Relaxed structures from a DFT study of a regular O atom near the interface of amorphous Al2O3 on amorphous InGaZnO4

They can include metastable forms and reference structures, such as a clean host or a free molecule. Learned potentials proposed many of the starting structures, and made any amorphous part.

A reaction's end (Al52Ga20HIn20O158Zn20, charge +1), relaxed in HSE06:
271
Lattice="11 0 0 0 11 0 0 0 25.6374" pbc="T T T"
O 7.566 9.483 0.231
O 0.252 9.906 0.217
Ga 8.29 3.764 0.329
In 2.555 3.958 0.535
O 5.665 7.182 0.603
Zn 6.922 0.252 0.67
Zn 3.538 0.557 0.683
Ga 5.665 5.309 1.097
O 8.967 5.333 1.094
In 3.556 7.525 1.065
O 1.378 7.715 1.11
In 9.4 9.078 1.051
O 5.83 3.228 1.184
In 10.943 6.136 1.167
O 3.816 5.405 1.302
O 9.072 2.678 1.614
Zn 10.979 2.876 1.627
O 3.331 9.809 1.577
O 0.382 0.948 1.722
O 3.049 2.21 1.653
Zn 1.452 9.654 1.815
O 0.914 4.465 2.186
O 5.797 0.293 2.318
O 9.654 7.538 2.518
O 8.794 10.571 2.472
Ga 5.798 2.111 2.578
O 6.367 5.576 2.864
Zn 8.433 5.813 2.953
Ga 10.361 0.285 3.084
O 4.289 7.705 3.065
Ga 2.842 2.021 3.452
Zn 8.848 2.858 3.526
O 0.405 9.721 3.485
In 4.262 9.877 3.462
O 1.061 6.708 3.693
O 7.16 2.052 3.815
O 4.596 2.669 3.892
Ga 10.748 7.974 3.949
Zn 4.991 4.679 3.997
Ga 1.347 4.869 3.976
O 2.901 0.344 4.132
In 7.373 10.91 4.128
O 9.306 4.55 4.262
Zn 2.879 7.113 4.26
In 6.007 7.336 4.289
O 1.632 3.006 4.368
O 6.019 9.391 4.403
O 10.111 1.453 4.476
O 3.206 5.181 4.575
O 7.893 6.902 4.989
Zn 1.605 10.175 5.033
O 2.966 8.825 5.121
Ga 5.701 2.407 5.512
O 6.172 4.209 5.528
O 8.746 10.068 5.484
Zn 0.131 2.959 5.68
O 10.626 8.117 5.74
O 6.569 0.877 5.936
O 0.856 4.916 5.895
In 8.244 5.01 5.951
O 5.056 6.845 6.122
In 2.785 4.05 6.394
In 9.769 0.536 6.471
O 4.137 2.334 6.593
In 8.647 8.232 6.553
Zn 0.277 6.55 6.723
O 0.818 10.743 6.724
In 3.865 8.304 6.928
O 9.737 2.592 7.031
Zn 2.742 0.947 7.117
O 1.496 2.537 7.19
O 4.15 10.401 7.295
Zn 5.637 5.402 7.378
O 9.384 6.318 7.361
O 1.732 7.708 7.608
In 6.37 10.82 7.664
O 7.431 4.432 7.778
O 7.06 8.819 7.797
Ga 0.823 9.319 7.919
O 3.998 4.506 8.014
O 8.443 0.418 8.134
In 8.092 2.552 8.485
O 6.091 1.883 8.644
Ga 4.425 2.722 8.553
O 10.138 9.071 8.657
In 0.254 3.017 8.818
Zn 8.555 5.512 9
O 4.2 8.334 9.022
O 3.342 1.176 9.127
Ga 3.89 10.232 9.187
O 5.926 6.118 9.274
O 1.979 9.78 9.352
O 10.969 1.108 9.59
O 9.435 3.786 9.614
Zn 2.267 7.622 9.573
In 6.298 8.144 9.628
O 5.704 10.38 9.788
O 1.711 3.893 9.984
In 9.376 10.906 9.957
Ga 9.992 7.902 10.142
Zn 1.672 0.515 10.163
O 8.334 7.052 10.221
O 4.549 3.433 10.367
Ga 4.705 5.294 10.354
O 0.502 6.937 10.382
Zn 6.147 1.242 10.544
O 8.099 1.476 10.584
O 3.225 6.437 10.763
Ga 2.895 3.01 11.167
O 9.74 9.364 11.309
In 1.262 5.348 11.555
O 2.205 1.419 11.737
In 9.198 2.838 11.686
Zn 7.54 6.249 11.941
O 3.398 9.366 11.863
O 5.45 5.934 12.021
Ga 4.234 7.519 11.988
O 5.907 8.479 11.956
O 10.957 3.723 12.137
O 5.287 1.212 12.242
O 8.145 4.511 12.405
Zn 5.021 10.329 12.391
O 2.872 4.26 12.485
O 10.172 1.157 12.824
Ga 0.995 1.3 13.103
Ga 9.808 8.898 13.092
O 8.313 7.709 13.229
Ga 2.304 9.136 13.346
Zn 4.373 4.884 13.428
O 0.576 8.273 13.407
O 3.283 7.366 13.53
O 0.667 5.585 13.64
Ga 5.962 2.038 13.695
Ga 6.706 8.422 13.747
O 7.814 2.188 13.823
Al 0.037 3.991 13.876
O 5.897 3.838 14.006
O 1.539 10.765 13.953
Al 7.783 4.044 14.063
O 6.258 10.162 14.073
O 1.057 2.64 14.336
Al 0.706 6.969 14.621
O 9.502 9.914 14.57
In 9.325 1.04 14.784
O 9.523 3.893 14.815
O 7.483 5.522 15.112
O 3.108 9.226 15.136
O 5.792 7.586 15.246
Al 3.643 7.505 15.339
O 5.342 1.446 15.379
O 4.143 5.704 15.353
O 10.249 7.237 15.554
Al 1.95 10.435 15.692
Al 6.199 10.921 15.66
Al 5.828 5.699 15.846
O 1.991 6.761 15.767
O 3.098 3.407 15.857
Al 8.72 6.469 16.008
Al 9.854 8.959 16.021
Al 1.43 2.53 16.099
Al 2.503 5.053 16.129
O 7.847 0.261 16.211
O 2.272 1.004 16.317
O 10.569 1.868 16.39
Al 4.617 2.752 16.418
O 0.737 4.261 16.391
O 8.235 8.198 16.377
O 0.461 9.663 16.407
Al 9.905 3.572 16.633
O 5.763 4.096 16.766
O 5.547 9.751 16.791
Al 6.542 8.218 16.902
O 8.124 2.793 17.101
O 9.002 5.149 17.174
O 3.987 7.671 17.304
Al 7.366 4.339 17.442
O 6.677 6.354 17.436
Al 7.933 1.157 17.721
O 2.724 10.16 17.71
Al 4.201 9.323 17.837
O 4.307 1.942 17.939
O 2.616 5.225 17.897
O 1.553 2.527 18.111
Al 0.978 9.564 18.119
Al 2.651 1.048 18.157
Al 2.768 6.889 18.355
O 10.316 3.469 18.501
Al 1.153 4.309 18.488
O 6.514 0.597 18.64
O 1.39 7.933 18.596
O 10.183 9.058 18.608
O 9.335 0.815 18.735
Al 10.913 1.78 18.698
O 6.76 8.557 18.685
O 0.85 0.178 18.874
O 0.123 5.741 18.869
Al 7.201 6.91 19.14
O 7.63 4.405 19.241
Al 9.518 4.988 19.202
O 8.902 6.735 19.348
Al 10.686 7.412 19.283
Al 5.12 1.526 19.472
H 7.4 3.534 19.624
O 4.569 9.36 19.628
Al 9.484 10.308 19.657
Al 6.384 10.02 19.776
O 3.362 0.873 19.889
O 3.503 6.738 19.969
O 1.835 4.26 20.308
O 5.995 6.32 20.305
O 0.428 1.9 20.491
O 6.014 2.88 20.467
O 7.988 10.193 20.503
Al 0.943 0.186 20.753
Al 4.857 7.759 20.753
O 5.595 0.398 20.871
O 2.04 9.751 20.851
Al 3.731 10.444 20.948
Al 5.954 4.665 21.011
O 9.758 4.686 20.953
Al 2.879 5.485 21.035
O 0.068 7.464 21.007
O 10.412 10.37 21.109
O 6.229 8.751 21.421
Al 1.277 3.033 21.457
O 4.274 4.571 21.695
Al 0.034 5.78 21.817
Al 1.626 8.181 21.775
Al 6.587 1.663 21.86
O 3.622 8.292 21.992
O 1.806 6.314 22.147
Al 7.581 9.629 22.127
O 8.237 2.367 22.267
Al 8.853 4.237 22.419
O 7.148 4.873 22.35
O 2.643 2.447 22.507
O 0.981 0.43 22.559
O 0.454 4.019 22.643
O 3.861 10.95 22.743
Al 10.578 10.237 22.893
O 6.953 0.106 22.999
Al 4.067 3.351 22.975
O 9.031 9.084 22.999
O 5.574 2.435 23.123
O 9.737 5.946 23.072
Al 2.446 0.84 23.31
O 0.73 8.839 23.273
O 5.033 6.463 23.512
Al 4.136 7.922 23.621
Al 5.327 10.836 23.743
Al 6.568 5.788 23.771
Al 9.265 7.472 23.767
Al 8.71 1.761 23.884
O 9.972 0.541 24.185
O 9.312 3.563 24.203
O 7.573 7.182 24.218
O 5.352 9.133 24.238
Al 0.104 3.929 24.334
O 4.03 3.474 24.72
O 2.818 8.041 24.747
O 2.137 0.53 24.97
Al 5.7 2.658 25.037
Al 1.028 8.385 25.008
O 6.673 4.622 25.126
O 5.184 0.826 25.216
O 7.489 1.978 25.173
O 0.986 5.133 25.231
O 10.254 7.656 25.226
Al 6.546 8.245 25.205
O 0.562 2.563 25.332
Al 0.426 0.738 25.495
